Relaxed point defects in Ag2CdSnSeS3 (Cm)

Each is one defect in a periodic cell, named by the atoms that it adds and removes. Nearby atoms may have rearranged, and its site needn't be the most stable one. Unless it was free, the lattice is the bulk crystal's, which may come from another functional.

One interstitial Sn atom (Ag12Cd6S18Se6Sn7, charge +2), loosely relaxed in r2SCAN:
49
Lattice="8.2332 -4.0723 -6.0309 -8.2772 4.0723 -6.0386 8.2552 8.1447 0.0038" pbc="T T T"
S 6.196 6.256 -10.595
S 1.793 1.997 -10.367
Cd 6.156 4.207 -9.067
Sn 6.027 8.175 -9.104
Cd 1.893 -0.261 -9.025
Sn 1.962 4.103 -9.042
S 4.03 0.038 -7.678
Se 8.009 -0.021 -7.654
S 8.301 3.997 -7.704
S -0.021 4.107 -7.653
S 4.068 8.071 -7.699
Se 12.273 3.935 -7.616
Se -4.376 4.013 -7.573
Se -0.119 8.26 -7.625
Se -0.241 0.107 -7.542
Se 3.991 4.077 -7.548
Ag 8.211 5.985 -6.232
Ag 12.213 6.144 -6.245
Ag -3.179 6.935 -6.242
Ag 8.252 2.11 -6.058
Ag -0.154 6.098 -6.12
Ag -0.019 10.477 -6.103
Ag 4.16 1.922 -6.017
Ag -0.052 2.244 -5.953
Ag 4.099 6.234 -5.959
Ag 4.039 9.929 -6.028
Ag 12.423 1.798 -5.949
Ag 7.881 -1.672 -5.595
S 10.21 6.041 -4.686
S 6.233 6.14 -4.66
S 1.954 6.182 -4.657
S 2.052 1.837 -4.626
S 10.289 1.844 -4.602
S -2.168 2.123 -4.602
S 6.196 2.15 -4.583
S 1.977 10.006 -4.573
S 5.781 -2.042 -4.439
S -2.015 6.062 -4.39
Sn 1.963 -0.192 -3.271
Cd 1.883 4.049 -3.348
Sn 6.256 4.181 -3.268
Cd 10.301 3.98 -3.158
Cd 6.155 0.107 -3.055
Sn -2.305 4.005 -3.108
Sn 2.005 8.062 -3.118
Cd 6.211 8.184 -3.097
S 4.209 4.248 -1.929
S 0.149 0.177 -1.67
Sn 2.286 2.14 -0.841

One interstitial Sn atom (Ag12Cd6S18Se6Sn7, charge +3, atomic moments summing to 0.7 μB), relaxed in r2SCAN:
49
Lattice="8.2332 -4.0723 -6.0309 -8.2772 4.0723 -6.0386 8.2552 8.1447 0.0038" pbc="T T T"
S 6.224 6.287 -10.65
S 2.009 2.194 -10.606
Cd 1.94 0.104 -9.161
Sn 1.894 4.126 -9.136
Cd 5.804 4.444 -9.061
Sn 6.122 8.217 -9.15
S 8.341 4.139 -7.877
Se 8.098 -0.043 -7.757
S 4.145 8.113 -7.764
S -0.055 3.984 -7.706
S 4.001 -0.045 -7.627
Se -4.228 4.043 -7.621
Se 8.105 8.1 -7.567
Se 3.84 3.967 -7.48
Se -0.091 8.092 -7.518
Se 12.443 4.154 -7.422
Ag -0.914 5.882 -6.377
Ag -4.349 6.242 -6.209
Ag 4.244 6.207 -6.165
Ag 8.239 2.219 -6.116
Ag 4.099 9.989 -6.133
Ag 0.074 10.313 -6.078
Ag 8.271 -2.274 -5.97
Ag -0.045 2.122 -6.03
Ag 8.189 5.989 -6.011
Ag 4.046 -1.838 -5.873
Ag 4.153 1.779 -5.919
Ag 12.371 1.962 -5.918
S 6.187 -2.09 -4.599
S 2.009 1.864 -4.604
S -2.136 1.991 -4.632
S 10.251 1.951 -4.601
S 6.219 2.153 -4.587
S 6.145 5.988 -4.567
S 2.11 10.213 -4.598
S 10.213 6.146 -4.531
S -2.472 5.955 -4.423
S 2.345 6.296 -4.38
Sn -0.024 6.148 -3.431
Cd 6.161 0.019 -3.182
Sn 2.013 -0.056 -3.094
Sn -2.402 3.79 -3.091
Cd 2.39 3.826 -3.126
Cd 10.291 4.025 -3.115
Sn 6.22 4.069 -3.094
Cd 6.248 8.063 -3.105
Sn 2.354 8.422 -3.038
S 0.069 0.023 -1.656
S 4.305 4.166 -1.593

S in place of one Ag atom (Ag11Cd6S19Se6Sn6, charge +1), loosely relaxed in r2SCAN:
48
Lattice="8.2332 -4.0723 -6.0309 -8.2772 4.0723 -6.0386 8.2552 8.1447 0.0038" pbc="T T T"
S 6.152 6.21 -10.658
S 1.804 2.04 -10.3
Cd 6.173 4.063 -9.22
Sn 1.921 4.278 -9.051
Sn 6.133 7.968 -9.01
Cd 2.018 -0.286 -8.937
S 4.088 8.129 -7.757
Se 8.077 -0.12 -7.713
S 4.203 -0.019 -7.707
S 8.268 4.082 -7.745
Se -4.321 4.048 -7.623
Se 12.3 4.047 -7.642
S -0.005 4.141 -7.617
Se 3.999 4.068 -7.64
Se -0.154 8.187 -7.634
Se 8.105 8.113 -7.446
Ag 8.193 2.05 -6.24
Ag -0.035 10.434 -6.163
Ag 4.407 -1.95 -6.061
Ag 4.178 1.893 -6.076
Ag -4.439 6.23 -6.082
Ag 3.994 10.007 -6.07
Ag 12.33 1.882 -6.037
Ag -0.032 2.213 -5.989
Ag 8.356 5.885 -5.952
Ag -0.176 6.095 -5.97
Ag 4.073 6.242 -6.043
S 8.25 -2.322 -5.276
S 2.087 1.956 -4.671
S -2.179 2.166 -4.684
S 6.168 6.01 -4.656
S -2.338 6.056 -4.66
S 10.517 6.195 -4.679
S 10.209 1.97 -4.646
S 6.202 2.193 -4.613
S 1.977 6.217 -4.633
S 1.957 10.063 -4.59
S 6.399 -2.084 -4.309
Cd 6.186 8.174 -3.254
Sn 2 0.005 -3.234
Sn -2.139 4.098 -3.213
Cd 1.991 4.08 -3.204
Cd 10.239 4.121 -3.203
Sn 6.089 4.128 -3.129
Sn 2.009 8.116 -3.123
Cd 6.157 0.307 -2.962
S 0.049 0.031 -1.865
S 4.104 4.077 -1.719

S in place of one Sn atom (Ag12Cd6S19Se6Sn5, charge +1, atomic moments summing to 0.7 μB), loosely relaxed in r2SCAN:
48
Lattice="8.2332 -4.0723 -6.0309 -8.2772 4.0723 -6.0386 8.2552 8.1447 0.0038" pbc="T T T"
S 2.05 2.129 -10.674
S 6.109 6.254 -10.615
Cd 1.993 -0.003 -9.256
Sn 1.986 4.058 -9.179
Cd 6.166 4.07 -9.24
Sn 6.08 8.159 -9.119
S 5.934 -0.025 -8.926
S 4.331 -0.039 -7.678
S 0.044 4.053 -7.733
S 8.262 4.087 -7.713
S 4.11 8.182 -7.688
Se 7.787 -0.021 -7.608
Se 4.014 4.057 -7.637
Se 12.265 4.07 -7.598
Se 8.149 8.116 -7.59
Se -0.21 8.207 -7.606
Se -4.278 4.086 -7.514
Ag 0 6.022 -6.157
Ag 12.348 1.873 -6.052
Ag -0.059 2.143 -6.081
Ag 8.194 2.179 -6.072
Ag 4.032 6.241 -6.056
Ag 8.223 -2.182 -6.03
Ag 4.101 -1.986 -5.996
Ag 4.065 1.974 -6.01
Ag 8.205 5.945 -5.995
Ag -3.976 6.338 -5.981
Ag -0.024 10.367 -6.001
Ag 4.284 10.034 -5.935
S -1.952 6.136 -4.693
S 1.995 1.915 -4.564
S 10.246 1.933 -4.602
S 6.137 2.111 -4.55
S 6.098 5.993 -4.595
S 1.982 6.2 -4.556
S 10.279 6.21 -4.557
S 2.075 10.073 -4.6
S 6.167 -2.097 -4.525
S -1.988 2.11 -4.541
Cd 1.865 4.058 -3.156
Cd 6.177 8.142 -3.166
Sn 2.02 -0.012 -3.062
Cd 6.13 0.015 -3.056
Sn 6.022 4.076 -3.112
Cd 10.262 4.059 -3.124
Sn 1.997 8.152 -3.097
S 0.03 0.007 -1.677
S 4.023 4.058 -1.708

Se in place of one Ag atom (Ag11Cd6S18Se7Sn6, charge +3), loosely relaxed in r2SCAN:
48
Lattice="8.2332 -4.0723 -6.0309 -8.2772 4.0723 -6.0386 8.2552 8.1447 0.0038" pbc="T T T"
S 6.15 6.252 -10.7
S 1.95 2.019 -10.418
Cd 6.068 4.099 -9.327
Sn 1.883 4.213 -9.106
Sn 6.142 7.999 -9.031
Cd 2.067 -0.246 -8.949
S 8.188 4.109 -7.84
S -0.046 4.092 -7.67
Se 3.959 4.091 -7.674
S 4.131 8.136 -7.712
S 4.213 0.032 -7.635
Se 8.099 0.101 -7.551
Se -4.327 3.962 -7.648
Se 12.217 4.056 -7.613
Se -0.124 8.225 -7.577
Se 8.138 8.095 -7.461
Ag 4.319 -1.922 -6.054
Ag 8.143 2.313 -6.128
Ag -4.282 6.122 -6.122
Ag 0.102 10.473 -6.086
Ag 12.303 1.912 -6.006
Ag 4.104 2.01 -6.038
Ag 0.011 2.209 -6.008
Ag 8.226 5.828 -6.026
Ag -0.102 6.043 -6.03
Ag 4.016 6.222 -6.046
Ag 4.164 9.988 -5.979
Se 8.291 -2.562 -5.542
S -2.229 6.034 -4.671
S 10.408 6.147 -4.717
S 2.056 1.954 -4.607
S 10.177 1.98 -4.632
S -2.071 2.202 -4.599
S 6.13 2.258 -4.574
S 6.115 6.038 -4.649
S 1.974 6.131 -4.603
S 2.061 10.056 -4.593
S 6.334 -2.128 -4.44
Sn 2.002 -0.068 -3.255
Cd 10.282 4.114 -3.155
Cd 6.045 8.175 -3.249
Cd 2.038 4.049 -3.076
Sn -2.124 4.155 -3.128
Sn 6.103 4.191 -3.068
Sn 1.98 8.076 -3.146
Cd 6.123 0.28 -3.022
S 8.244 8.039 -1.915
S 4.15 4.074 -1.629

Se in place of one Ag atom (Ag11Cd6S18Se7Sn6, charge +1), loosely relaxed in r2SCAN:
48
Lattice="8.2332 -4.0723 -6.0309 -8.2772 4.0723 -6.0386 8.2552 8.1447 0.0038" pbc="T T T"
S 6.118 6.208 -10.638
S 1.992 2.065 -10.343
Cd 6.165 4.072 -9.198
Sn 1.952 4.255 -9.065
Cd 2.015 -0.228 -8.963
Sn 6.099 7.998 -9.021
Se 8.075 -0.114 -7.706
S 4.197 0.001 -7.705
S 0.001 4.108 -7.663
S 8.266 4.084 -7.733
S 4.072 8.128 -7.737
Se 12.278 4.043 -7.625
Se -4.301 4.056 -7.62
Se 4.007 4.088 -7.609
Se -0.155 8.174 -7.628
Se 8.095 8.14 -7.478
Ag 8.195 2.051 -6.231
Ag 4.298 -1.935 -6.08
Ag 4.167 1.905 -6.066
Ag -4.347 6.263 -6.108
Ag 4.011 10.012 -6.067
Ag -0.041 10.359 -6.089
Ag 12.316 1.873 -6.033
Ag -0.031 2.219 -5.989
Ag 8.324 5.915 -5.983
Ag -0.141 6.047 -6.01
Ag 4.087 6.253 -6.015
Se 8.287 -2.523 -5.37
S 2.075 1.966 -4.65
S -2.171 2.179 -4.669
S -2.276 6.07 -4.654
S 10.454 6.216 -4.65
S 10.206 1.973 -4.633
S 6.199 2.196 -4.614
S 6.177 6.04 -4.629
S 1.977 6.223 -4.629
S 1.982 10.073 -4.574
S 6.27 -2.111 -4.382
Sn 2.008 0.027 -3.205
Sn -2.14 4.117 -3.202
Cd 1.985 4.098 -3.195
Cd 10.238 4.119 -3.19
Cd 6.155 8.205 -3.23
Sn 6.1 4.131 -3.131
Sn 1.999 8.121 -3.12
Cd 6.163 0.257 -3.016
S 8.291 8.12 -1.822
S 4.11 4.094 -1.734

Ag in place of one S atom (Ag13Cd6S17Se6Sn6, charge +1), loosely relaxed in r2SCAN:
48
Lattice="8.2332 -4.0723 -6.0309 -8.2772 4.0723 -6.0386 8.2552 8.1447 0.0038" pbc="T T T"
S 2.027 2.222 -10.742
S 6.165 6.213 -10.584
Cd 1.656 0.131 -9.463
Cd 6.167 4.009 -9.244
Sn 1.984 4.102 -9.182
Sn 5.841 0.038 -9.069
Sn 6.05 8.143 -9.116
Ag 3.793 -1.551 -8.567
S 0.028 4.111 -7.78
Se 4.025 3.98 -7.66
S 8.238 4.056 -7.711
Se 12.274 4.056 -7.671
S 4.102 8.163 -7.691
Se 7.998 0.042 -7.621
Se -4.247 4.054 -7.562
Se 8.108 8.119 -7.6
Se -0.14 8.163 -7.512
Ag 0.03 2.216 -6.186
Ag 8.198 -2.103 -6.126
Ag 8.293 2.133 -6.065
Ag 8.133 5.944 -6.056
Ag 4.116 6.181 -6.134
Ag -4.046 6.276 -6.081
Ag 12.412 1.788 -5.974
Ag 0.024 5.926 -6.041
Ag 4.256 10.047 -5.96
Ag -0.001 10.353 -6
Ag 12.279 5.8 -5.711
Ag 4.085 2.427 -5.583
S 6.194 -2.129 -4.556
S 10.321 1.997 -4.567
S -1.918 2.175 -4.617
S -2.045 5.981 -4.612
S 6.113 6.018 -4.561
S 2.073 6.133 -4.601
S 1.943 1.924 -4.547
S 6.266 2.172 -4.518
S 10.164 6.215 -4.549
S 2.096 10.032 -4.542
Cd 6.3 8.197 -3.236
Sn 2.019 -0.001 -3.066
Cd 6.14 0.018 -3.125
Cd 1.919 4.049 -3.085
Cd 10.245 4.091 -3.085
Sn 1.92 8.019 -3.118
Sn 6.14 4.117 -3.046
S 0.05 -0.006 -1.654
S 4.117 4.109 -1.711

Ag in place of one S atom (Ag13Cd6S17Se6Sn6, charge +3), relaxed in r2SCAN:
48
Lattice="8.2332 -4.0723 -6.0309 -8.2772 4.0723 -6.0386 8.2552 8.1447 0.0038" pbc="T T T"
S 2.098 2.195 -10.719
S 6.127 6.226 -10.608
Cd 1.446 0.062 -9.611
Sn 1.974 4.093 -9.175
Cd 6.169 4.051 -9.228
Sn 6.044 0.024 -9.106
Sn 5.965 8.153 -9.125
Ag 3.93 -1.6 -8.796
S 0.018 4.071 -7.751
Se 4.023 4.029 -7.662
S 8.23 4.064 -7.696
Se 12.269 4.056 -7.692
S 4.051 8.161 -7.655
Se -4.237 4.079 -7.555
Se 8.038 8.091 -7.629
Se 8.053 0.042 -7.529
Se -0.185 8.217 -7.494
Ag 0.1 2.141 -6.182
Ag 0.003 5.968 -6.101
Ag 4.101 6.187 -6.062
Ag -3.99 6.293 -6.071
Ag 8.236 -2.108 -6.007
Ag 12.371 1.819 -5.977
Ag -3.916 1.936 -5.994
Ag 8.261 2.175 -6
Ag 8.166 5.947 -6.029
Ag 0.013 10.412 -5.931
Ag 12.258 5.813 -5.792
Ag 4.036 2.467 -5.625
S 6.147 -2.117 -4.579
S 10.295 1.997 -4.557
S -1.846 2.131 -4.626
S -2.005 5.997 -4.615
S 6.118 6.014 -4.577
S 2.011 6.11 -4.617
S 2.146 10.004 -4.58
S 1.935 1.931 -4.527
S 6.2 2.165 -4.527
S 10.177 6.197 -4.541
Cd 6.329 8.14 -3.187
Cd 6.143 0.009 -3.128
Cd 1.938 4.048 -3.059
Cd 10.205 4.083 -3.053
Sn 1.9 8.005 -3.119
Sn 2.018 -0.023 -3.047
Sn 6.119 4.113 -3.048
S 4.101 4.111 -1.681
S 0.065 0.026 -1.618

Ag in place of one S atom (Ag13Cd6S17Se6Sn6, charge -1), relaxed in r2SCAN:
48
Lattice="8.2332 -4.0723 -6.0309 -8.2772 4.0723 -6.0386 8.2552 8.1447 0.0038" pbc="T T T"
Ag 1.989 1.914 -11.13
S 6.127 6.226 -10.554
Cd 2.003 -0.049 -9.374
Sn 1.937 4.022 -9.385
Sn 6.071 0.001 -9.07
Sn 6.145 8.145 -9.065
Cd 6.059 4.157 -9.014
S 4.08 -0.022 -7.712
S 8.235 4.038 -7.679
S 0.04 4.234 -7.718
S 4.162 8.183 -7.672
Se -4.28 3.942 -7.603
Se 12.282 4.086 -7.583
Se 3.876 4.205 -7.591
Se 8.187 8.148 -7.562
Se -0.15 8.155 -7.557
Se 8.11 0.019 -7.502
Ag 7.772 -2.315 -6.304
Ag -3.726 6.105 -6.295
Ag 4.066 2 -6.181
Ag -0.01 2.283 -6.17
Ag 4.135 -1.886 -6.009
Ag 12.324 1.961 -5.981
Ag 8.249 5.946 -6.042
Ag 4.058 6.307 -5.973
Ag -0.039 10.31 -5.964
Ag 8.192 2.227 -5.908
Ag -0.082 6.007 -5.929
Ag 4.134 9.968 -5.88
S 2.02 1.963 -4.592
S -2.016 2.179 -4.556
S 10.278 2.159 -4.56
S 6.155 6.005 -4.58
S 10.296 6.232 -4.583
S 2.011 9.913 -4.553
S 6.157 -2.103 -4.477
S 6.049 2.147 -4.547
S 2.007 6.061 -4.53
S -2.127 6.072 -4.433
Cd 6.137 8.148 -3.176
Sn 2.006 0.027 -3.15
Cd 2.037 3.99 -3.053
Sn 6.128 4.089 -3.088
Cd 10.307 4.159 -3.068
Sn 1.98 8.015 -3.063
Cd 6.215 0.06 -3.05
S 8.277 8.011 -1.757
S 4.173 4.096 -1.61

Ag in place of one S atom (Ag13Cd6S17Se6Sn6, charge -3), relaxed in r2SCAN:
48
Lattice="8.2332 -4.0723 -6.0309 -8.2772 4.0723 -6.0386 8.2552 8.1447 0.0038" pbc="T T T"
S 1.831 2.27 -10.844
S 5.879 6.163 -10.656
Cd 1.656 0.049 -9.769
Cd 6.113 3.946 -9.43
Sn 2.114 4.292 -9.182
Cd 2.089 7.933 -9.082
Sn 6.33 8.147 -9.115
S 8.269 4.377 -8.032
S -0.036 3.799 -7.821
Se 7.921 0.12 -7.65
Ag 3.774 0.884 -7.677
Se 12.242 4.286 -7.695
S 4.206 7.831 -7.705
Se 4.538 3.387 -7.394
Se -4.285 4.108 -7.429
Se -0.07 8.14 -7.43
Se 1.511 -0.281 -7.215
Ag 7.865 2.462 -6.4
Ag 0.138 1.78 -6.344
Ag 0.206 5.709 -6.258
Ag 4.421 9.851 -6.25
Ag 3.646 -1.573 -6.157
Ag 4.193 5.734 -6.243
Ag 12.071 2.113 -6.035
Ag 7.823 -1.91 -5.917
Ag 8.298 5.79 -5.925
Ag -4.123 6.369 -5.887
Ag -0.19 10.339 -5.836
Ag 4.012 2.138 -5.09
S 9.892 2.22 -4.873
S 2.159 10.035 -4.898
S -1.916 5.917 -4.802
S 5.669 -2.109 -4.683
S -1.88 2.062 -4.729
S 2.137 6.137 -4.602
S 6.183 5.962 -4.514
S 6.339 2.089 -4.311
S 1.787 1.954 -4.219
S 10.164 6.162 -4.165
Sn 2.06 8.21 -3.292
Sn -2.42 4.044 -3.216
Cd 6.196 8.192 -3.201
Cd 6.079 -0.191 -3.078
Sn 6.215 4.08 -2.942
Cd 1.958 4.185 -2.908
Sn 1.883 -0.018 -2.788
S 4.186 4.174 -1.611
S 8.113 8.202 -1.466

Ag in place of one S atom (Ag13Cd6S17Se6Sn6, charge +2, atomic moments summing to 0.8 μB), loosely relaxed in r2SCAN:
48
Lattice="8.2332 -4.0723 -6.0309 -8.2772 4.0723 -6.0386 8.2552 8.1447 0.0038" pbc="T T T"
S 2.095 2.205 -10.737
S 6.15 6.234 -10.604
Cd 1.531 0.107 -9.539
Cd 6.171 4.048 -9.26
Sn 1.973 4.098 -9.196
Sn 6.001 8.149 -9.114
Sn 5.915 0.092 -9.028
Ag 3.826 -1.494 -8.581
S 0.018 4.072 -7.776
Se 4.026 3.947 -7.693
S 8.236 4.06 -7.721
Se 12.275 4.063 -7.686
S 4.068 8.146 -7.667
Se -4.244 4.063 -7.554
Se 8.064 8.109 -7.606
Se 8.028 0.062 -7.548
Se -0.186 8.195 -7.502
Ag 0.056 2.175 -6.158
Ag 8.234 -2.091 -6.057
Ag 0.013 5.939 -6.089
Ag 4.118 6.126 -6.121
Ag -3.977 6.291 -6.086
Ag 12.403 1.82 -5.998
Ag 8.284 2.176 -6.016
Ag 8.155 5.936 -6.049
Ag 4.334 10.051 -5.982
Ag 0.031 10.387 -5.946
Ag 12.264 5.847 -5.779
Ag 4.054 2.34 -5.691
S 6.173 -2.127 -4.568
S 10.325 2.008 -4.56
S -1.89 2.196 -4.569
S -2.006 6.001 -4.607
S 6.118 6.011 -4.575
S 2.044 6.102 -4.619
S 1.943 1.909 -4.539
S 6.219 2.155 -4.534
S 10.172 6.214 -4.55
S 2.143 10.022 -4.542
Cd 6.314 8.171 -3.22
Cd 6.129 0.009 -3.133
Cd 1.908 4.033 -3.068
Sn 6.111 4.107 -3.059
Cd 10.205 4.098 -3.063
Sn 1.918 7.994 -3.126
Sn 2.012 -0.021 -3.046
S 4.095 4.109 -1.706
S 0.054 0.009 -1.622

Ag in place of one S atom (Ag13Cd6S17Se6Sn6, charge -2, atomic moments summing to 0.7 μB), relaxed in r2SCAN:
48
Lattice="8.2332 -4.0723 -6.0309 -8.2772 4.0723 -6.0386 8.2552 8.1447 0.0038" pbc="T T T"
S 1.85 2.131 -10.907
S 5.937 6.206 -10.632
Cd 1.599 -0.056 -9.723
Cd 6.133 4.02 -9.36
Sn 5.851 0.009 -9.183
Sn 1.942 4.032 -9.218
Sn 6.375 8.229 -9.137
Cd 2.11 7.988 -8.985
S 8.243 4.263 -7.881
S -0.106 3.852 -7.76
Ag 3.756 0.853 -7.732
S 4.271 7.907 -7.706
Se 7.977 0.092 -7.636
Se 4.155 3.573 -7.585
Se 12.219 4.278 -7.645
Se -4.252 4.07 -7.474
Se -0.106 8.131 -7.465
Se 1.464 -0.233 -7.173
Ag 0.091 1.837 -6.264
Ag 8.148 2.345 -6.258
Ag 3.668 -1.557 -6.18
Ag 0.144 5.778 -6.177
Ag 4.173 5.885 -6.187
Ag 4.371 9.877 -6.185
Ag 12.17 2.093 -6.082
Ag 7.851 -2.027 -6.017
Ag -4.089 6.316 -5.98
Ag 8.303 5.786 -5.872
Ag -0.177 10.34 -5.886
Ag 4.027 2.249 -5.229
S 2.113 9.963 -4.863
S 5.719 -2.062 -4.74
S -1.926 2.113 -4.665
S -1.945 5.978 -4.731
S 10.113 2.045 -4.647
S 2.112 6.146 -4.589
S 6.156 6.008 -4.543
S 6.323 2.15 -4.442
S 1.83 1.95 -4.272
S 10.221 6.122 -4.22
Cd 6.073 -0.117 -3.171
Sn 2.016 8.174 -3.218
Cd 6.158 8.216 -3.179
Sn 6.196 4.113 -2.998
Cd 1.969 4.16 -2.96
Sn 1.925 -0.038 -2.857
S 4.183 4.15 -1.643
S 8.146 8.151 -1.541

Ag in place of one Se atom (Ag13Cd6S18Se5Sn6, charge +1), loosely relaxed in r2SCAN:
48
Lattice="8.2332 -4.0723 -6.0309 -8.2772 4.0723 -6.0386 8.2552 8.1447 0.0038" pbc="T T T"
S 1.954 2.139 -10.634
S 6.046 6.249 -10.601
Cd 2.226 0.005 -9.336
Cd 6.063 4.114 -9.221
Sn 1.956 4.07 -9.137
Sn 6.271 8.134 -9.038
S -0.05 3.975 -7.758
S 8.211 4.168 -7.773
S 4.147 -0.013 -7.706
S 4.172 8.162 -7.75
Se 8.131 -0.007 -7.595
Se 12.216 4.045 -7.598
Se -4.303 4.091 -7.589
Se 3.957 4.076 -7.581
Se -0.117 8.164 -7.612
Ag 0.068 -0.007 -7.275
Ag 4.122 -1.942 -6.066
Ag 4.181 1.905 -6.054
Ag 8.212 2.237 -6.129
Ag -0.068 5.927 -6.138
Ag 4.017 6.307 -6.078
Ag 4.051 10.022 -6.08
Ag 8.139 -2.204 -6.021
Ag 12.272 1.867 -6.037
Ag -4.159 6.267 -6.03
Ag -0.139 10.347 -6.02
Ag -0.002 2.465 -5.816
Ag 8.233 5.668 -5.821
S 2.065 1.911 -4.612
S 10.216 1.93 -4.57
S -2.157 2.124 -4.586
S 6.192 2.124 -4.57
S -2.098 6.02 -4.585
S 6.082 6.007 -4.592
S 1.961 6.213 -4.595
S 10.292 6.238 -4.603
S 1.967 10.09 -4.604
S 6.108 -2.173 -4.544
Cd 6.085 -0.032 -3.174
Cd 2.04 4.084 -3.159
Sn 1.958 0.004 -3.086
Sn -2.109 4.086 -3.117
Sn 6.127 4.06 -3.101
Cd 10.332 4.066 -3.14
Sn 1.982 8.148 -3.125
Cd 6.135 8.129 -3.134
S 4.148 4.064 -1.699
S 8.243 8.146 -1.689

Ag in place of one Se atom (Ag13Cd6S18Se5Sn6, charge -1), loosely relaxed in r2SCAN:
48
Lattice="8.2332 -4.0723 -6.0309 -8.2772 4.0723 -6.0386 8.2552 8.1447 0.0038" pbc="T T T"
S 6.088 6.218 -10.733
S 1.78 2.14 -10.606
Cd 6.043 4.119 -9.282
Sn 1.909 4.102 -9.184
Sn 6.365 8.088 -9.166
Cd 1.907 0.061 -9.109
S 4.189 8.151 -7.923
S 8.219 4.423 -7.803
S -0.035 4.012 -7.709
S 3.848 0.222 -7.557
Se 7.876 0.195 -7.635
Se 12.303 4.098 -7.633
Se 3.925 4.257 -7.629
Se -0.098 8.085 -7.588
Se -4.3 3.979 -7.451
Ag 7.914 8.137 -7.004
Ag 7.992 -1.971 -6.223
Ag 4.123 -1.815 -6.181
Ag 7.964 2.46 -6.246
Ag 3.911 6.533 -6.06
Ag 12.187 1.963 -5.976
Ag 4.269 2.187 -6.038
Ag -0.183 5.874 -5.974
Ag 4.333 9.857 -5.961
Ag 0.03 10.212 -5.965
Ag -4.264 6.172 -5.889
Ag 0.462 2.555 -5.828
Ag 8.149 5.594 -5.597
S -1.584 1.178 -5.234
S 6.054 -2.175 -4.602
S 10.07 1.947 -4.65
S 10.273 6.297 -4.568
S 2.158 10.176 -4.591
S 5.918 5.751 -4.514
S -2.2 6.037 -4.504
S 1.941 6.265 -4.499
S 6.183 2.011 -4.438
S 2.283 2.051 -4.305
Sn -2.466 3.801 -3.267
Cd 10.315 4.065 -3.206
Cd 6.245 7.961 -3.197
Cd 6.047 -0.171 -3.077
Sn 2.021 8.251 -3.11
Sn 1.969 0.023 -2.984
Sn 6.041 3.917 -2.943
Cd 1.901 4.197 -2.898
S 8.253 8.116 -1.584
S 4.088 4.036 -1.522

Ag in place of one Se atom (Ag13Cd6S18Se5Sn6, charge -3), loosely relaxed in r2SCAN:
48
Lattice="8.2332 -4.0723 -6.0309 -8.2772 4.0723 -6.0386 8.2552 8.1447 0.0038" pbc="T T T"
S 6.129 6.285 -10.755
S 1.756 2.032 -10.566
Cd 6.116 4.169 -9.368
Cd 2.163 -0.058 -9.205
Sn 1.949 4.057 -9.198
Sn 5.638 -0.196 -9.082
Sn 6.31 8.178 -9.147
S 4.007 8.1 -8.114
S 8.318 4.18 -7.87
S 0.011 3.976 -7.745
Se 12.372 4.058 -7.657
Se 3.997 4.233 -7.695
Se 7.828 0.195 -7.561
Se -4.248 3.906 -7.517
Se -0.2 7.927 -7.451
S 3.507 0.318 -7.231
Ag 7.074 8.176 -6.605
Ag 8.094 -2.02 -6.25
Ag 4.16 -1.833 -6.212
Ag 4.244 9.666 -6.176
Ag 12.284 1.851 -6.05
Ag 7.926 2.408 -6.054
Ag 8.604 5.84 -6.091
Ag 4.097 6.551 -6.136
Ag 0.027 10.146 -6.113
Ag 0.402 2.313 -5.976
Ag 4.311 2.332 -5.905
Ag -0.032 5.752 -5.886
Ag -4.21 5.874 -5.725
S 6.368 6.25 -5.072
S -1.844 1.889 -4.938
S 6.102 -2.099 -4.651
S 10.113 1.894 -4.651
S 2.132 10.074 -4.612
S 2.141 6.095 -4.505
S 10.395 6.208 -4.479
S -2.095 5.997 -4.448
S 2.182 2.057 -4.317
S 6.153 2.234 -4.295
Cd 6.281 8.075 -3.316
Cd 6.109 -0.021 -3.188
Sn 2.108 8.106 -3.163
Cd 9.991 4.01 -3.147
Sn 2.026 0.011 -3.026
Sn 5.82 4.383 -2.864
Cd 1.891 4.115 -2.756
S 8.284 8.104 -1.652
S 3.861 3.774 -1.255

Ag in place of one Sn atom (Ag13Cd6S18Se6Sn5, charge -3), relaxed in r2SCAN:
48
Lattice="8.2332 -4.0723 -6.0309 -8.2772 4.0723 -6.0386 8.2552 8.1447 0.0038" pbc="T T T"
S 2.011 2.091 -10.574
S 6.104 6.208 -10.591
Cd 6.162 3.965 -9.257
Cd 2.171 -0.018 -9.058
Sn 2.008 4.044 -9.144
Sn 6.098 8.15 -9.141
S 0.038 4.067 -7.724
S 8.263 4.094 -7.712
S 4.109 8.139 -7.745
S 4.114 -0.002 -7.597
Se -4.29 4.083 -7.585
Se 4.023 4.083 -7.59
Se 12.252 4.073 -7.589
Se -0.123 8.149 -7.602
Se 8.13 8.138 -7.647
Se 8.085 0.003 -7.536
Ag 8.245 -2.096 -6.057
Ag 12.344 1.882 -6.056
Ag 8.223 2.115 -6.081
Ag 8.198 6.004 -6.05
Ag 4.068 -1.862 -6.012
Ag 4.061 1.867 -6.019
Ag -0.053 2.146 -6.035
Ag -0.049 5.956 -6.021
Ag -4.132 6.324 -6.024
Ag 4.093 6.26 -6.04
Ag 4.1 10.014 -6.02
Ag -0.056 10.319 -6.029
S -2.111 2.052 -4.688
S -2.1 6.079 -4.673
S 6.146 -2.129 -4.567
S 10.287 1.938 -4.552
S 6.159 2.134 -4.564
S 6.149 6.012 -4.553
S 2.04 6.206 -4.554
S 1.999 10.091 -4.559
S 2.008 1.987 -4.524
S 10.235 6.213 -4.534
Ag -2.203 4.056 -3.183
Cd 6.162 8.253 -3.216
Sn 1.964 0.035 -3.09
Cd 6.16 0.002 -3.115
Sn 6.124 4.071 -3.103
Cd 10.278 4.07 -3.139
Sn 1.996 8.15 -3.099
Cd 1.887 4.1 -3.002
S 4.143 4.09 -1.733
S 8.257 8.139 -1.663
